Relaxed point defects in ZnSiO3 (R-3)

Each is one defect in a periodic cell, named by the atoms that it adds and removes. Nearby atoms may have rearranged, and its site needn't be the most stable one. Unless it was free, the lattice is the bulk crystal's, which may come from another functional.

P in place of one Si atom (O48PSi15Zn16, charge -1), loosely relaxed in r2SCAN:
80
Lattice="-4.7479 -8.2235 0 -9.4957 0 0 -4.7479 -2.7412 -9.1828" pbc="T T T"
Si -14.248 -8.246 -9.083
Si -9.482 -8.236 -9.088
Si -11.874 -4.146 -9.102
Si -7.12 -4.109 -9.084
O -8.575 -9.454 -8.163
O -13.313 -9.45 -8.187
O -15.75 -8.452 -8.178
O -11.003 -8.432 -8.191
O -13.676 -6.839 -8.21
O -8.905 -6.827 -8.195
O -10.945 -5.346 -8.195
O -6.193 -5.332 -8.189
O -13.387 -4.354 -8.216
O -8.636 -4.313 -8.189
O -11.285 -2.734 -8.238
O -6.499 -2.709 -8.167
Zn -11.891 -6.86 -7.361
Zn -7.115 -6.879 -7.364
Zn -9.528 -2.759 -7.347
Zn -4.68 -2.786 -7.326
Zn -11.876 -9.586 -6.443
Zn -9.525 -5.506 -6.4
Zn -14.255 -5.43 -6.402
Zn -16.66 -9.625 -6.342
O -12.695 -3.055 -5.787
O -10.422 -7.08 -5.66
O -14.846 -9.589 -5.603
O -12.75 -8.037 -5.613
O -7.984 -8.02 -5.563
O -15.177 -6.974 -5.592
O -12.465 -5.569 -5.628
O -7.702 -5.496 -5.642
O -10.332 -3.904 -5.632
O -5.726 -3.854 -5.595
O -8.099 -2.87 -5.624
O -10.117 -9.612 -5.478
Si -14.251 -8.205 -4.696
Si -11.878 -4.14 -4.704
Si -7.242 -4.101 -4.712
Si -9.482 -8.13 -4.597
Si -11.861 -6.853 -4.549
Si -7.127 -6.81 -4.519
Si -9.535 -2.719 -4.539
P -4.977 -2.702 -4.464
O -11.114 -5.514 -3.779
O -8.631 -6.854 -3.691
O -11.013 -2.903 -3.67
O -10.985 -8.017 -3.625
O -6.199 -8.016 -3.606
O -13.378 -7.069 -3.63
O -6.548 -5.384 -3.633
O -8.634 -3.943 -3.647
O -6.481 -2.871 -3.627
O -8.947 -1.32 -3.619
O -8.915 -9.186 -3.369
O -13.026 -4.241 -3.422
Zn -4.763 -5.518 -2.795
Zn -2.394 -1.393 -2.824
Zn -9.521 -5.437 -2.717
Zn -7.181 -1.249 -2.741
Zn -14.284 -8.231 -1.84
Zn -9.481 -8.232 -1.757
Zn -11.915 -4.125 -1.834
Zn -7.107 -4.112 -1.841
O -12.481 -8.282 -0.998
O -10.358 -6.671 -0.983
O -5.606 -6.649 -0.994
O -8.046 -5.643 -0.978
O -10.111 -4.17 -0.995
O -5.323 -4.157 -0.988
O -8 -2.572 -1.006
O -3.239 -2.528 -0.974
O -5.698 -1.563 -0.988
O -10.431 -1.547 -0.992
O -7.679 -8.247 -0.947
O -12.786 -5.679 -0.941
Si -11.873 -6.878 -0.068
Si -7.11 -6.856 -0.075
Si -9.508 -2.763 -0.102
Si -4.744 -2.748 -0.086

P in place of one Si atom (O48PSi15Zn16, atomic moments summing to 0.9 μB), loosely relaxed in r2SCAN:
80
Lattice="-4.7479 -8.2235 0 -9.4957 0 0 -4.7479 -2.7412 -9.1828" pbc="T T T"
Si -14.224 -8.217 -9.083
Si -9.475 -8.208 -9.088
Si -11.859 -4.106 -9.087
Si -7.111 -4.096 -9.083
O -13.297 -9.42 -8.173
O -8.541 -9.413 -8.191
O -15.735 -8.419 -8.191
O -10.986 -8.412 -8.199
O -13.645 -6.805 -8.191
O -8.897 -6.804 -8.193
O -10.933 -5.316 -8.186
O -6.18 -5.311 -8.183
O -13.376 -4.299 -8.184
O -8.623 -4.301 -8.187
O -11.277 -2.697 -8.188
O -6.519 -2.698 -8.168
Zn -11.846 -6.854 -7.353
Zn -7.109 -6.851 -7.359
Zn -9.487 -2.73 -7.358
Zn -4.724 -2.703 -7.379
Zn -16.631 -9.579 -6.4
Zn -11.868 -9.581 -6.396
Zn -14.232 -5.496 -6.445
Zn -9.487 -5.482 -6.414
O -14.841 -9.626 -5.573
O -10.068 -9.567 -5.628
O -12.749 -8.019 -5.586
O -7.976 -8.003 -5.586
O -15.172 -6.999 -5.589
O -10.432 -6.996 -5.59
O -12.454 -5.527 -5.594
O -7.687 -5.491 -5.609
O -10.357 -3.906 -5.593
O -12.794 -2.956 -5.613
O -8.052 -2.893 -5.565
O -5.609 -3.911 -5.539
Si -14.252 -8.212 -4.68
Si -9.49 -8.195 -4.659
Si -11.846 -4.142 -4.699
Si -7.185 -4.125 -4.646
Si -11.878 -6.857 -4.51
Si -7.127 -6.836 -4.51
P -4.761 -2.867 -4.51
Si -9.513 -2.733 -4.498
O -8.643 -6.944 -3.654
O -10.968 -8.045 -3.618
O -6.19 -8.04 -3.606
O -13.386 -7.052 -3.602
O -11.297 -5.444 -3.611
O -6.548 -5.446 -3.606
O -8.622 -3.959 -3.606
O -3.837 -4.033 -3.624
O -11.041 -2.945 -3.611
O -8.924 -1.332 -3.597
O -6.341 -3.003 -3.542
O -4.13 -1.105 -3.465
Zn -7.107 -1.347 -2.77
Zn -2.355 -1.349 -2.766
Zn -9.524 -5.48 -2.737
Zn -4.783 -5.532 -2.726
Zn -14.229 -8.227 -1.821
Zn -9.46 -8.227 -1.823
Zn -11.865 -4.099 -1.817
Zn -7.12 -4.098 -1.802
O -12.441 -8.251 -0.984
O -7.681 -8.238 -0.955
O -10.334 -6.653 -0.988
O -5.587 -6.649 -0.985
O -12.777 -5.634 -0.988
O -8.032 -5.632 -0.975
O -10.071 -4.142 -0.981
O -5.312 -4.141 -0.988
O -7.983 -2.529 -0.982
O -3.227 -2.529 -0.985
O -10.417 -1.525 -0.985
O -5.675 -1.528 -0.98
Si -11.847 -6.845 -0.089
Si -7.102 -6.84 -0.073
Si -9.487 -2.731 -0.087
Si -4.739 -2.728 -0.087

P in place of one Si atom (O114PSi37Zn38, charge +1), relaxed in r2SCAN:
190
Lattice="7.1218 9.5941 4.5914 11.8697 -1.3706 -4.5914 -4.7479 10.9647 -4.5914" pbc="T T T"
O 7.991 8.015 -8.197
O 5.32 9.63 -8.197
O 8.054 11.136 -8.197
Zn 7.122 9.593 -7.45
Zn 7.13 6.838 -6.444
Zn 4.731 10.964 -6.444
Zn 9.503 10.98 -6.444
O 8.628 4.32 -5.581
O 6.194 5.332 -5.581
O 10.933 5.336 -5.573
O 4.182 6.832 -5.585
O 8.903 6.83 -5.578
O 1.528 8.422 -5.573
O 10.983 8.43 -5.585
O 6.298 8.455 -5.579
O 3.837 9.433 -5.578
O 8.519 9.451 -5.579
O 1.801 10.926 -5.581
O 6.547 10.877 -5.578
O 11.277 10.922 -5.581
O 3.894 12.528 -5.581
O 8.624 12.519 -5.579
O 6.199 13.521 -5.585
O 10.935 13.536 -5.581
O 8.903 15.024 -5.572
Si 7.117 4.116 -4.682
Si 11.863 4.118 -4.68
Si 0.008 8.226 -4.68
Si 4.746 8.226 -4.682
Si 9.494 8.221 -4.682
Si 2.379 12.338 -4.683
Si 7.124 12.337 -4.682
Si 11.868 12.329 -4.683
Si 9.493 16.438 -4.68
Si 11.868 1.378 -4.506
Si 4.751 5.489 -4.503
Si 9.485 5.485 -4.499
Si -2.366 9.591 -4.506
Si 2.381 9.601 -4.499
P 7.121 9.593 -4.549
Si 11.861 9.593 -4.503
Si 4.751 13.699 -4.503
Si 9.497 13.695 -4.499
Si 11.863 17.812 -4.506
O 7.973 8.426 -3.664
O 5.684 9.441 -3.663
O 7.706 10.915 -3.664
O 8.049 0.163 -3.605
O 10.358 1.167 -3.6
O 7.701 2.784 -3.603
O 12.448 2.783 -3.6
O 5.673 4.283 -3.603
O 10.417 4.281 -3.598
O 3.239 5.301 -3.608
O 7.978 5.292 -3.602
O 12.725 5.286 -3.599
O 0.589 6.895 -3.599
O 5.341 6.916 -3.607
O 10.039 6.91 -3.585
O -1.44 8.386 -3.6
O 3.338 8.409 -3.585
O 12.781 8.378 -3.608
O 0.873 9.396 -3.598
O 10.33 9.392 -3.606
O -1.795 11.004 -3.6
O 2.967 11.003 -3.603
O 12.445 10.995 -3.603
O 0.934 12.496 -3.603
O 5.692 12.474 -3.606
O 10.419 12.487 -3.602
O -1.51 13.507 -3.605
O 3.246 13.504 -3.602
O 7.987 13.463 -3.584
O 12.729 13.501 -3.602
O 5.344 15.103 -3.608
O 10.074 15.104 -3.598
O 14.825 15.112 -3.605
O 8.05 16.601 -3.599
O 12.801 16.61 -3.6
O 10.357 17.612 -3.6
Zn 4.743 2.745 -2.773
Zn 9.491 2.744 -2.779
Zn 14.243 2.743 -2.776
Zn 11.855 6.848 -2.767
Zn -2.373 6.851 -2.776
Zn 2.377 6.867 -2.767
Zn 0.004 10.966 -2.779
Zn 14.241 10.958 -2.773
Zn 2.379 15.078 -2.773
Zn 7.132 15.066 -2.767
Zn 11.868 15.072 -2.779
Zn 9.493 19.187 -2.776
Zn 7.119 6.851 -2.747
Zn 4.746 10.967 -2.747
Zn 9.498 10.964 -2.747
Zn 4.755 0.001 -1.823
Zn 2.375 4.12 -1.821
Zn 7.123 4.11 -1.822
Zn 11.866 4.101 -1.825
Zn -0.007 8.232 -1.825
Zn 4.734 8.206 -1.783
Zn 9.518 8.22 -1.783
Zn 14.236 8.22 -1.822
Zn 2.372 12.334 -1.822
Zn 11.87 12.338 -1.822
Zn 16.613 12.341 -1.823
Zn 7.113 12.357 -1.783
Zn -0.003 16.441 -1.823
Zn 4.755 16.442 -1.822
Zn 9.506 16.449 -1.825
O 3.889 1.569 -0.993
O 1.444 2.584 -0.995
O 6.198 2.579 -0.991
O -0.59 4.08 -0.988
O 4.165 4.072 -0.99
O 8.92 4.066 -0.996
O 1.503 5.683 -0.988
O 6.258 5.68 -0.992
O 11.009 5.679 -0.995
O 15.753 5.673 -0.989
O 3.81 6.679 -0.989
O 8.566 6.689 -0.999
O 13.318 6.683 -0.988
O 1.788 8.185 -0.994
O 6.538 8.186 -1.006
O 11.301 8.184 -0.988
O 16.032 8.183 -0.995
O 3.883 9.796 -0.999
O 8.633 9.793 -1.006
O 13.382 9.795 -0.991
O 1.434 10.801 -0.996
O 6.193 10.804 -1.006
O 10.943 10.803 -0.992
O 15.687 10.807 -0.993
O 4.164 12.299 -0.992
O 8.915 12.298 -0.999
O 13.658 12.302 -0.99
O 1.508 13.901 -0.991
O 6.252 13.919 -0.989
O 11.01 13.916 -0.996
O 3.817 14.916 -0.99
O 8.568 14.918 -0.995
O 1.788 16.406 -0.993
O 6.544 16.416 -0.987
O 3.889 18.016 -0.996
O 6.201 19.03 -0.989
Si 2.378 1.375 -0.101
Si 4.747 5.477 -0.087
Si 9.499 5.473 -0.095
Si 2.364 9.595 -0.095
Si 7.121 9.594 -0.101
Si 11.874 9.597 -0.088
Si 16.612 9.596 -0.101
Si 4.743 13.709 -0.087
Si 9.501 13.714 -0.095
Si 2.375 17.812 -0.101
Si 4.753 2.74 0.088
Si 2.365 6.85 0.092
Si 7.121 6.848 0.089
Si 11.875 6.847 0.092
Si 4.744 10.967 0.089
Si 9.499 10.966 0.089
Si 14.241 10.97 0.088
Si 2.37 15.071 0.088
Si 7.123 15.084 0.092
O 5.333 4.149 0.99
O 3.301 5.644 0.993
O 8.055 5.641 0.983
O 10.359 6.648 0.983
O 5.61 6.656 0.985
O 2.951 8.263 0.982
O 7.706 8.261 0.975
O 12.452 8.26 0.992
O 5.675 9.754 0.976
O 10.421 9.754 0.985
O 3.232 10.762 0.983
O 7.983 10.767 0.976
O 12.731 10.768 0.991
O 5.332 12.371 0.985
O 10.077 12.379 0.983
O 3.3 13.865 0.991
O 8.054 13.871 0.983
O 5.611 14.878 0.993
Zn 4.741 8.223 1.82
Zn 9.498 8.218 1.82
Zn 7.124 12.341 1.82
Zn 7.122 9.594 2.758
O 6.193 8.061 3.601
O 8.914 9.556 3.601
O 6.258 11.165 3.601

P in place of one Si atom (O48PSi15Zn16, charge +1), relaxed in HSE06:
80
Lattice="-4.7479 -8.2235 0 -9.4957 0 0 -4.7479 -2.7412 -9.1828" pbc="T T T"
Si -14.242 -8.221 -9.084
Si -9.501 -8.218 -9.095
Si -11.862 -4.105 -9.095
Si -7.12 -4.116 -9.094
O -13.317 -9.435 -8.192
O -8.564 -9.418 -8.195
O -15.756 -8.421 -8.192
O -11.006 -8.434 -8.19
O -13.654 -6.815 -8.191
O -8.919 -6.814 -8.2
O -10.935 -5.313 -8.202
O -6.184 -5.314 -8.189
O -13.369 -4.323 -8.195
O -8.628 -4.321 -8.201
O -11.293 -2.698 -8.188
O -6.55 -2.707 -8.193
Zn -11.858 -6.852 -7.37
Zn -7.126 -6.846 -7.371
Zn -9.497 -2.751 -7.371
Zn -4.745 -2.742 -7.449
Zn -16.607 -9.569 -6.43
Zn -11.896 -9.594 -6.429
Zn -14.231 -5.501 -6.429
Zn -9.497 -5.48 -6.422
O -10.069 -9.683 -5.568
O -14.827 -9.633 -5.573
O -12.73 -8.019 -5.571
O -7.994 -8.021 -5.572
O -15.173 -7.013 -5.571
O -10.424 -7.023 -5.571
O -12.449 -5.51 -5.574
O -7.698 -5.515 -5.572
O -10.366 -3.904 -5.571
O -5.571 -3.873 -5.567
O -12.848 -2.884 -5.567
O -8.045 -2.91 -5.572
Si -14.244 -8.225 -4.674
Si -9.496 -8.217 -4.678
Si -11.864 -4.117 -4.678
Si -7.13 -4.116 -4.678
Si -11.875 -6.855 -4.498
Si -7.115 -6.854 -4.498
Si -9.496 -2.731 -4.498
P -4.748 -2.739 -4.545
O -3.89 -3.904 -3.665
O -6.186 -2.904 -3.665
O -4.166 -1.417 -3.664
O -10.926 -8.07 -3.603
O -6.195 -8.061 -3.6
O -13.38 -7.053 -3.6
O -8.629 -7.086 -3.587
O -11.314 -5.432 -3.586
O -6.538 -5.426 -3.602
O -8.544 -3.93 -3.587
O -11.024 -2.951 -3.603
O -8.911 -1.334 -3.598
Zn -9.494 -5.483 -2.776
Zn -4.749 -5.485 -2.752
Zn -7.121 -1.367 -2.752
Zn -2.368 -1.372 -2.751
Zn -14.243 -8.221 -1.815
Zn -9.506 -8.194 -1.779
Zn -11.841 -4.116 -1.778
Zn -7.143 -4.132 -1.778
O -12.449 -8.256 -0.982
O -7.702 -8.27 -0.994
O -10.37 -6.632 -0.984
O -5.615 -6.649 -0.982
O -8.059 -5.663 -0.984
O -12.807 -5.641 -0.993
O -10.057 -4.146 -0.985
O -5.335 -4.146 -0.997
O -7.976 -2.53 -0.993
O -3.235 -2.542 -0.996
O -10.421 -1.536 -0.98
O -5.672 -1.529 -0.995
Si -7.125 -6.861 -0.089
Si -11.873 -6.847 -0.089
Si -9.487 -2.741 -0.088
Si -4.747 -2.742 -0.094

P in place of one Si atom (O48PSi15Zn16, charge -1), relaxed in HSE06:
80
Lattice="-4.7479 -8.2235 0 -9.4957 0 0 -4.7479 -2.7412 -9.1828" pbc="T T T"
Si -14.247 -8.249 -9.088
Si -9.48 -8.237 -9.091
Si -11.872 -4.148 -9.105
Si -7.118 -4.112 -9.085
O -8.571 -9.451 -8.166
O -13.311 -9.448 -8.189
O -15.746 -8.457 -8.183
O -11.001 -8.435 -8.195
O -13.677 -6.841 -8.216
O -8.906 -6.829 -8.196
O -10.942 -5.344 -8.197
O -6.188 -5.331 -8.19
O -13.383 -4.361 -8.219
O -8.633 -4.317 -8.191
O -11.286 -2.735 -8.243
O -6.5 -2.712 -8.168
Zn -11.893 -6.861 -7.364
Zn -7.114 -6.881 -7.365
Zn -9.529 -2.764 -7.35
Zn -4.674 -2.787 -7.331
Zn -11.877 -9.584 -6.441
Zn -9.526 -5.506 -6.389
Zn -14.257 -5.428 -6.398
Zn -16.662 -9.624 -6.331
O -12.696 -3.058 -5.785
O -10.428 -7.082 -5.657
O -14.843 -9.587 -5.601
O -12.755 -8.031 -5.61
O -7.987 -8.016 -5.557
O -15.182 -6.976 -5.589
O -12.463 -5.568 -5.631
O -7.698 -5.495 -5.639
O -10.333 -3.895 -5.633
O -5.726 -3.845 -5.59
O -8.1 -2.874 -5.623
O -10.117 -9.61 -5.479
Si -14.253 -8.202 -4.692
Si -11.876 -4.139 -4.705
Si -7.242 -4.1 -4.71
Si -9.486 -8.129 -4.593
Si -11.863 -6.851 -4.553
Si -7.129 -6.809 -4.519
Si -9.532 -2.714 -4.544
P -4.981 -2.699 -4.473
O -11.12 -5.51 -3.785
O -8.631 -6.857 -3.693
O -8.631 -3.936 -3.65
O -11.01 -2.904 -3.678
O -10.985 -8.008 -3.626
O -6.198 -8.01 -3.606
O -13.377 -7.07 -3.632
O -6.553 -5.38 -3.631
O -6.474 -2.866 -3.638
O -8.951 -1.317 -3.622
O -8.925 -9.19 -3.372
O -13.024 -4.231 -3.426
Zn -4.758 -5.512 -2.803
Zn -2.402 -1.395 -2.835
Zn -9.524 -5.436 -2.726
Zn -7.183 -1.248 -2.742
Zn -14.292 -8.232 -1.836
Zn -11.918 -4.124 -1.826
Zn -7.108 -4.12 -1.832
Zn -9.477 -8.238 -1.744
O -12.479 -8.286 -0.997
O -10.359 -6.672 -0.98
O -5.607 -6.647 -0.989
O -8.048 -5.651 -0.976
O -10.107 -4.172 -0.997
O -5.318 -4.159 -0.984
O -7.999 -2.572 -1.003
O -3.239 -2.527 -0.969
O -10.431 -1.553 -0.988
O -5.698 -1.568 -0.982
O -7.673 -8.249 -0.941
O -12.786 -5.683 -0.939
Si -11.874 -6.88 -0.067
Si -7.109 -6.859 -0.071
Si -9.506 -2.767 -0.1
Si -4.742 -2.75 -0.081

P in place of one Si atom (O48PSi15Zn16, atomic moments summing to 0.8 μB), loosely relaxed in HSE06:
80
Lattice="-4.7479 -8.2235 0 -9.4957 0 0 -4.7479 -2.7412 -9.1828" pbc="T T T"
Si -14.235 -8.221 -9.09
Si -9.487 -8.228 -9.095
Si -11.876 -4.104 -9.09
Si -7.105 -4.103 -9.088
O -13.306 -9.433 -8.185
O -8.562 -9.438 -8.214
O -15.747 -8.432 -8.195
O -11.006 -8.408 -8.236
O -13.652 -6.814 -8.187
O -8.909 -6.813 -8.21
O -10.935 -5.315 -8.211
O -6.196 -5.329 -8.207
O -13.388 -4.303 -8.203
O -8.626 -4.317 -8.21
O -11.268 -2.705 -8.229
O -6.514 -2.702 -8.198
Zn -11.851 -6.858 -7.357
Zn -7.117 -6.858 -7.364
Zn -9.503 -2.749 -7.365
Zn -4.732 -2.716 -7.199
Zn -9.486 -5.48 -6.473
Zn -16.594 -9.572 -6.41
Zn -11.917 -9.579 -6.416
Zn -14.244 -5.503 -6.422
O -10.128 -9.456 -5.726
O -12.643 -2.958 -5.708
O -14.794 -9.634 -5.578
O -12.753 -7.986 -5.576
O -7.994 -8.03 -5.567
O -15.192 -7.033 -5.571
O -10.446 -6.936 -5.573
O -7.744 -5.561 -5.571
O -12.464 -5.504 -5.57
O -5.689 -4.007 -5.597
O -10.283 -3.923 -5.573
O -8.026 -2.907 -5.55
Si -11.821 -4.091 -4.755
Si -14.246 -8.222 -4.677
Si -9.548 -8.202 -4.748
Si -7.146 -4.17 -4.708
Si -7.138 -6.876 -4.496
Si -11.888 -6.823 -4.504
Si -9.468 -2.733 -4.497
P -4.777 -2.77 -4.322
O -6.202 -8.076 -3.601
O -10.958 -8.043 -3.628
O -8.655 -7.093 -3.602
O -13.394 -7.044 -3.602
O -6.56 -5.462 -3.596
O -11.318 -5.404 -3.598
O -8.543 -3.947 -3.584
O -3.859 -3.905 -3.587
O -6.222 -2.954 -3.558
O -11.002 -2.942 -3.626
O -4.216 -1.367 -3.576
O -8.902 -1.328 -3.592
Zn -9.504 -5.495 -2.791
Zn -2.364 -1.384 -2.755
Zn -4.776 -5.512 -2.732
Zn -7.126 -1.325 -2.734
Zn -14.25 -8.233 -1.801
Zn -9.486 -8.2 -1.81
Zn -11.837 -4.122 -1.806
Zn -7.152 -4.128 -1.783
O -12.447 -8.261 -1.008
O -7.694 -8.263 -0.984
O -10.362 -6.636 -0.991
O -5.607 -6.647 -1.003
O -8.056 -5.667 -0.984
O -12.794 -5.643 -0.996
O -10.057 -4.147 -0.984
O -5.325 -4.149 -1.009
O -7.982 -2.532 -0.985
O -3.231 -2.535 -1.003
O -10.424 -1.545 -0.994
O -5.675 -1.533 -1.004
Si -11.875 -6.858 -0.09
Si -7.107 -6.862 -0.081
Si -9.49 -2.735 -0.079
Si -4.744 -2.742 -0.112

One O vacancy (O47Si16Zn16, charge +2), loosely relaxed in r2SCAN:
79
Lattice="-4.7479 -8.2235 0 -9.4957 0 0 -4.7479 -2.7412 -9.1828" pbc="T T T"
Si -9.46 -8.251 -9.076
Si -14.211 -8.239 -9.11
Si -7.086 -4.114 -9.121
Si -11.845 -4.134 -9.05
O -13.26 -9.42 -8.196
O -8.531 -9.45 -8.155
O -15.709 -8.453 -8.195
O -10.965 -8.435 -8.194
O -13.656 -6.826 -8.211
O -8.836 -6.832 -8.222
O -6.176 -5.331 -8.231
O -13.369 -4.331 -8.179
O -8.601 -4.338 -8.219
O -6.515 -2.717 -8.209
O -10.892 -5.341 -8.141
O -11.25 -2.742 -8.124
Zn -9.416 -2.727 -7.468
Zn -11.882 -6.893 -7.399
Zn -7.019 -6.893 -7.373
Zn -4.745 -2.745 -7.372
Zn -9.401 -5.694 -6.599
Zn -16.64 -9.615 -6.361
Zn -11.898 -9.577 -6.44
Zn -14.248 -5.431 -6.446
O -14.802 -9.614 -5.589
O -10.136 -9.606 -5.571
O -12.746 -7.98 -5.601
O -8.017 -8.022 -5.579
O -15.206 -6.968 -5.609
O -10.441 -6.967 -5.566
O -7.772 -5.512 -5.576
O -12.433 -5.445 -5.577
O -5.678 -3.899 -5.575
O -12.87 -2.931 -5.561
O -8.191 -2.945 -5.646
Si -9.524 -8.206 -4.669
Si -14.265 -8.145 -4.707
Si -7.174 -4.134 -4.685
Si -7.166 -6.853 -4.503
Si -11.881 -6.839 -4.498
Si -12.133 -4.143 -4.531
Si -4.853 -2.704 -4.501
Si -9.383 -2.576 -4.428
O -10.954 -3.03 -3.964
O -6.213 -8.069 -3.635
O -10.968 -8.035 -3.605
O -13.41 -6.996 -3.632
O -8.661 -7.049 -3.59
O -11.348 -5.405 -3.574
O -6.594 -5.439 -3.607
O -8.627 -3.916 -3.636
O -6.356 -2.911 -3.619
O -4.194 -1.334 -3.6
O -8.888 -1.25 -3.56
O -3.941 -3.911 -3.512
Zn -9.515 -5.471 -2.774
Zn -2.378 -1.39 -2.796
Zn -4.834 -5.517 -2.718
Zn -7.072 -1.324 -2.681
Zn -14.204 -8.229 -1.789
Zn -9.458 -8.222 -1.819
Zn -7.104 -4.113 -1.808
Zn -11.875 -4.178 -1.668
O -7.675 -8.266 -0.998
O -10.334 -6.679 -0.978
O -5.579 -6.662 -0.999
O -12.784 -5.697 -0.967
O -8.023 -5.652 -1.002
O -10.049 -4.162 -1.025
O -5.308 -4.161 -0.978
O -7.951 -2.553 -0.972
O -3.211 -2.537 -1.047
O -10.403 -1.559 -1.045
O -5.658 -1.541 -0.969
O -12.418 -8.281 -0.938
Si -11.835 -6.876 -0.053
Si -7.087 -6.858 -0.108
Si -9.471 -2.753 -0.105
Si -4.715 -2.751 -0.131

One O vacancy (O47Si16Zn16, charge -2), loosely relaxed in r2SCAN:
79
Lattice="-4.7479 -8.2235 0 -9.4957 0 0 -4.7479 -2.7412 -9.1828" pbc="T T T"
Si -14.237 -8.258 -9.067
Si -9.49 -8.25 -9.114
Si -11.845 -4.122 -9.116
O -8.546 -4.354 -8.393
O -8.91 -6.855 -8.287
O -13.307 -9.492 -8.205
O -8.577 -9.454 -8.204
O -15.766 -8.417 -8.174
O -11.013 -8.432 -8.206
O -13.605 -6.856 -8.19
O -6.173 -5.373 -8.223
O -10.912 -5.3 -8.222
O -13.363 -4.341 -8.208
O -11.288 -2.713 -8.232
O -6.511 -2.743 -8.242
Zn -4.729 -2.761 -7.351
Zn -11.756 -6.799 -7.276
Zn -7.292 -6.757 -7.273
Zn -9.389 -2.901 -7.338
Zn -11.888 -9.532 -6.478
Zn -14.332 -5.524 -6.468
Zn -16.54 -9.588 -6.444
Zn -10.017 -4.666 -5.97
O -12.825 -2.867 -5.653
O -10.094 -9.597 -5.606
O -8.008 -7.992 -5.609
O -10.491 -6.97 -5.564
O -7.715 -5.471 -5.557
O -5.592 -3.907 -5.588
O -14.835 -9.556 -5.497
O -12.774 -8.07 -5.502
O -15.212 -7.007 -5.545
O -12.66 -5.657 -5.508
O -7.828 -2.716 -5.363
Si -9.529 -8.186 -4.727
Si -11.892 -4.206 -4.722
Si -7.076 -4.098 -4.662
Si -14.288 -8.187 -4.621
Si -11.926 -6.897 -4.461
Si -7.161 -6.819 -4.504
Si -9.396 -2.651 -4.531
Si -4.725 -2.714 -4.538
O -3.786 -3.921 -3.651
O -10.929 -2.973 -3.703
O -4.153 -1.307 -3.652
O -10.951 -8.092 -3.594
O -6.253 -8.044 -3.576
O -8.671 -7.03 -3.615
O -6.538 -5.44 -3.571
O -8.568 -3.952 -3.608
O -13.439 -7.08 -3.531
O -11.399 -5.544 -3.453
O -6.166 -2.984 -3.542
O -8.931 -1.314 -3.507
Zn -2.365 -1.451 -2.853
Zn -9.541 -5.467 -2.807
Zn -4.727 -5.43 -2.778
Zn -7.09 -1.42 -2.782
Zn -14.24 -8.237 -1.827
Zn -9.467 -8.229 -1.843
Zn -11.836 -4.198 -1.833
Zn -7.129 -4.159 -1.822
O -7.654 -8.273 -1.062
O -3.185 -2.597 -1.14
O -12.447 -8.288 -1.011
O -10.349 -6.675 -0.974
O -5.606 -6.669 -0.993
O -12.798 -5.695 -0.998
O -8.049 -5.683 -0.994
O -10.047 -4.184 -0.984
O -5.328 -4.176 -1.037
O -7.96 -2.578 -0.995
O -10.376 -1.575 -1.005
O -5.662 -1.553 -1.042
Si -11.866 -6.88 -0.084
Si -7.114 -6.885 -0.11
Si -9.457 -2.786 -0.085
Si -4.709 -2.767 -0.119
Si -2.323 -1.408 -0.006

One O vacancy (O47Si16Zn16, charge -1, atomic moments summing to 0.7 μB), loosely relaxed in r2SCAN:
79
Lattice="-4.7479 -8.2235 0 -9.4957 0 0 -4.7479 -2.7412 -9.1828" pbc="T T T"
Si -7.089 -4.146 -9.153
Si -14.241 -8.256 -9.057
Si -9.496 -8.249 -9.119
Si -11.856 -4.13 -9.121
O -8.916 -6.861 -8.274
O -8.564 -4.349 -8.329
O -13.322 -9.495 -8.186
O -8.576 -9.458 -8.211
O -15.775 -8.418 -8.178
O -11.014 -8.443 -8.206
O -13.62 -6.848 -8.185
O -6.173 -5.359 -8.212
O -10.935 -5.33 -8.249
O -13.366 -4.335 -8.21
O -11.294 -2.717 -8.228
O -6.518 -2.737 -8.229
Zn -9.482 -2.909 -7.356
Zn -4.736 -2.765 -7.372
Zn -11.778 -6.827 -7.335
Zn -7.256 -6.775 -7.312
Zn -11.897 -9.571 -6.457
Zn -16.573 -9.576 -6.443
Zn -14.274 -5.509 -6.448
Zn -9.854 -4.901 -5.971
O -10.093 -9.602 -5.604
O -12.75 -8.032 -5.552
O -7.995 -8.006 -5.598
O -15.19 -7.012 -5.571
O -10.443 -6.93 -5.574
O -7.742 -5.484 -5.558
O -5.598 -3.908 -5.593
O -12.784 -2.884 -5.617
O -14.822 -9.628 -5.535
O -12.534 -5.554 -5.549
O -7.964 -2.822 -5.472
Si -14.262 -8.204 -4.657
Si -9.512 -8.186 -4.712
Si -11.873 -4.133 -4.673
Si -7.096 -4.105 -4.668
Si -11.899 -6.86 -4.486
Si -7.143 -6.835 -4.509
Si -9.436 -2.686 -4.472
Si -4.739 -2.718 -4.53
O -10.961 -2.946 -3.655
O -10.947 -8.06 -3.616
O -6.22 -8.056 -3.602
O -13.409 -7.049 -3.578
O -8.648 -7.038 -3.606
O -6.535 -5.441 -3.594
O -8.572 -3.948 -3.583
O -3.808 -3.918 -3.626
O -6.221 -2.948 -3.59
O -4.164 -1.311 -3.639
O -11.343 -5.478 -3.52
O -8.908 -1.306 -3.548
Zn -4.734 -5.442 -2.778
Zn -7.082 -1.381 -2.772
Zn -2.382 -1.401 -2.804
Zn -9.517 -5.486 -2.749
Zn -14.242 -8.235 -1.82
Zn -9.476 -8.232 -1.818
Zn -11.849 -4.168 -1.798
Zn -7.128 -4.146 -1.806
O -3.205 -2.583 -1.082
O -12.447 -8.284 -1.014
O -7.669 -8.274 -1.039
O -10.355 -6.671 -0.977
O -5.614 -6.673 -0.999
O -12.798 -5.69 -1.011
O -8.054 -5.677 -0.98
O -10.057 -4.181 -0.977
O -5.33 -4.177 -1.038
O -7.978 -2.57 -1.006
O -10.392 -1.566 -1.003
O -5.665 -1.55 -1.033
Si -11.872 -6.875 -0.09
Si -7.119 -6.885 -0.097
Si -9.47 -2.774 -0.087
Si -4.721 -2.768 -0.099
